Relaxed structures from a DFT study of a free-standing (10-10) film of 6 cation layers cut from wurtzite (P63mc) ZnO; 2×1 cell, bare

They can include metastable forms, forms that only their symmetry keeps from distorting, and reference structures, such as a clean host or a free molecule. Many lattices were held, and may come from another functional. Learned potentials proposed many of the starting structures, and made any amorphous part.

A film (24 O and 24 Zn atoms), relaxed in r2SCAN+rVV10:
48
Lattice="6.4613 0 0 0 5.2 0 0 0 28.9" pbc="T T F"
O -0.001 1.976 6.99
O 3.23 1.976 6.99
Zn 0 0.163 7.323
Zn 3.23 0.163 7.323
Zn 1.615 2.576 7.812
Zn 4.846 2.576 7.812
O 1.615 4.544 7.944
O 4.846 4.544 7.944
O 1.615 1.948 9.764
O 4.846 1.948 9.764
Zn 1.615 5.186 9.854
Zn 4.845 5.186 9.854
Zn 0 2.558 10.687
Zn 3.231 2.558 10.687
O -0.001 4.539 10.74
O 3.23 4.539 10.74
O 0 1.948 12.57
O 3.23 1.948 12.57
Zn 3.23 5.177 12.608
Zn 6.46 5.177 12.608
Zn 1.615 2.572 13.5
Zn 4.846 2.572 13.5
O 1.614 4.547 13.53
O 4.845 4.547 13.53
O 1.615 1.943 15.368
O 4.846 1.943 15.368
Zn 1.615 5.168 15.401
Zn 4.845 5.168 15.401
Zn 0 2.57 16.292
Zn 3.231 2.57 16.292
O 0 4.542 16.329
O 3.23 4.542 16.329
O 0.001 1.929 18.16
O 3.231 1.929 18.16
Zn 0 5.147 18.214
Zn 3.23 5.147 18.214
Zn 1.616 2.577 19.045
Zn 4.847 2.577 19.045
O 1.615 4.538 19.137
O 4.846 4.538 19.137
O 1.616 1.93 20.955
O 4.847 1.93 20.955
Zn 1.614 5.163 21.089
Zn 4.845 5.163 21.089
Zn 0.001 2.747 21.576
Zn 3.232 2.747 21.576
O 3.23 4.561 21.91
O 6.46 4.561 21.91

A film (24 O and 24 Zn atoms), relaxed in r2SCAN+rVV10:
48
Lattice="6.4613 0 0 0 5.2 0 0 0 29" pbc="T T F"
O 0.001 1.998 7.001
O 3.232 1.998 7.001
Zn 0.001 0.186 7.337
Zn 3.232 0.186 7.337
Zn 1.617 2.599 7.823
Zn 4.847 2.599 7.823
O 1.616 4.567 7.957
O 4.847 4.567 7.958
O 1.621 1.967 9.774
O 4.851 1.967 9.774
Zn 1.62 0.006 9.87
Zn 4.851 0.006 9.87
Zn 0.005 2.575 10.697
Zn 3.236 2.575 10.697
O 0.005 4.556 10.754
O 3.235 4.556 10.754
O 0.012 1.96 12.579
O 3.243 1.96 12.579
Zn 0.011 5.187 12.625
Zn 3.241 5.187 12.625
Zn 1.627 2.583 13.508
Zn 4.858 2.583 13.508
O 1.626 4.559 13.549
O 4.857 4.558 13.549
O 1.63 1.955 15.376
O 4.861 1.955 15.376
Zn 1.63 5.18 15.423
Zn 4.861 5.18 15.423
Zn 0.015 2.587 16.292
Zn 3.246 2.587 16.292
O 0.014 4.557 16.353
O 3.245 4.557 16.353
O 0.017 1.936 18.16
O 3.248 1.936 18.16
Zn 0.017 5.157 18.251
Zn 3.248 5.157 18.251
Zn 1.632 2.595 19.008
Zn 4.863 2.595 19.008
O 1.632 4.566 19.16
O 4.863 4.566 19.161
O 1.634 2.392 21.006
O 4.865 2.392 21.006
Zn 1.634 4.372 21.221
Zn 4.864 4.372 21.222
Zn 0.018 1.563 21.553
Zn 3.249 1.563 21.553
O 0.018 4.976 21.999
O 3.249 4.976 21.999
